Relaxed crystal structures

Ca2PbI6 (R-3m), relaxed in r2SCAN+rVV10:
{"group": "R-3m", "cell": {"a": 4.496, "c": 63.198}, "sites": [["Ca", "6c", 0, 0, 0.4451], ["Pb", "3a", 0, 0, 0], ["I", "6c", 0, 0, 0.0839], ["I", "6c", 0, 0, 0.1937], ["I", "6c", 0, 0, 0.303]]}

Pb2InI5 (I4/mcm), relaxed in rev-vdW-DF2:
{"group": "I4/mcm", "cell": {"a": 8.882, "c": 15.015}, "sites": [["Pb", "8h", 0.1586, 0.6586, 0], ["In", "4a", 0, 0, 0.25], ["I", "4c", 0, 0, 0], ["I", "16l", 0.1555, 0.6555, 0.3568]]}
